Relaxed surfaces of Sc5As2Se4 (C2/m)

Miller indices refer to the conventional cell with roughly a = 6.7 Å, b = 11.5 Å, c = 6.7 Å, beta = 109.5°. A slab's termination, or an adsorbate's site, needn't be the most stable one. Unless it was free, the lattice is the bulk crystal's, which may come from another functional.

A (10-1) slab (8 As, 20 Sc and 16 Se atoms), relaxed in r2SCAN+rVV10:
44
Lattice="7.6404 0 0 0 11.528 0 0 0 23.0912" pbc="T T F"
As 1.89 0 7.125
As 5.75 0 7.432
Se 1.954 3.797 7.381
Se 5.678 3.761 7.362
Se 1.954 7.731 7.381
Se 5.678 7.767 7.362
Sc 3.782 1.829 7.626
Sc 0.041 1.855 7.599
Sc 3.84 5.764 7.594
Sc 0.041 9.674 7.599
Sc 3.782 9.699 7.626
Sc 1.901 3.922 10.123
Sc 5.743 3.908 10.116
As 0 5.764 10.141
Sc 1.901 7.606 10.123
Sc 5.743 7.62 10.116
Sc 5.737 0 10.219
Se 0.017 1.928 10.219
Se 3.812 1.921 10.239
As 3.826 5.764 10.192
Se 0.017 9.6 10.219
Se 3.812 9.607 10.239
As 1.912 0 12.899
As 5.738 0 12.95
Se 1.926 3.843 12.852
Se 5.72 3.836 12.873
Sc 0.001 5.764 12.872
Se 1.926 7.685 12.852
Se 5.72 7.692 12.873
Sc 3.837 1.842 12.969
Sc 7.636 1.856 12.975
Sc 3.837 9.686 12.969
Sc 7.636 9.672 12.975
Sc 1.898 0 15.497
Sc 1.956 3.935 15.465
Sc 5.697 3.909 15.492
Sc 1.956 7.593 15.465
Sc 5.697 7.619 15.492
Se 0.06 2.003 15.729
Se 3.783 1.967 15.71
As 7.629 5.764 15.659
Se 0.06 9.525 15.729
Se 3.783 9.562 15.71
As 3.848 5.764 15.967

A (131) slab (8 As, 20 Sc and 16 Se atoms), relaxed in r2SCAN+rVV10:
44
Lattice="8.5714 0 0 3.4637 10.3435 0 0 0 23.1339" pbc="T T F"
Se 7.402 9.032 7.107
Se 7.324 0.421 7.421
As 2.17 2.081 7.417
Se 5.729 3.824 7.393
Se 8.98 5.634 7.449
As 3.908 7.39 7.436
Sc 4.679 1.292 7.657
Sc 8.293 3.01 7.659
Sc 6.415 6.492 7.664
Sc 9.967 8.14 7.664
Sc 4.853 9.877 7.659
Sc 2.242 2.145 10.113
Sc 5.602 3.874 10.139
Sc 3.946 7.293 10.142
As 4.741 1.276 10.224
Se 3.027 4.738 10.223
Sc 8.994 5.621 10.219
As 6.469 6.467 10.242
Sc 7.261 0.44 10.256
Se 8.204 3.006 10.272
Se 9.901 8.187 10.255
Se 4.764 9.912 10.278
As 7.296 0.441 12.91
Sc 4.776 1.277 12.877
Se 2.165 2.149 12.856
Se 5.6 3.873 12.879
As 9.031 5.594 12.892
Sc 6.507 6.439 12.915
Se 3.902 7.322 12.91
Se 7.297 9.054 12.862
Sc 2.983 4.768 12.992
Sc 9.899 8.186 12.995
Sc 4.687 9.916 13.021
Sc 7.358 0.425 15.476
Sc 2.076 2.184 15.474
Sc 5.533 3.921 15.47
Sc 9.085 5.569 15.47
Sc 7.208 9.05 15.475
Se 4.713 1.296 15.713
As 3.021 4.671 15.698
Se 6.52 6.427 15.685
Se 9.772 8.237 15.741
As 4.759 9.98 15.717
Se 8.099 3.029 16.027
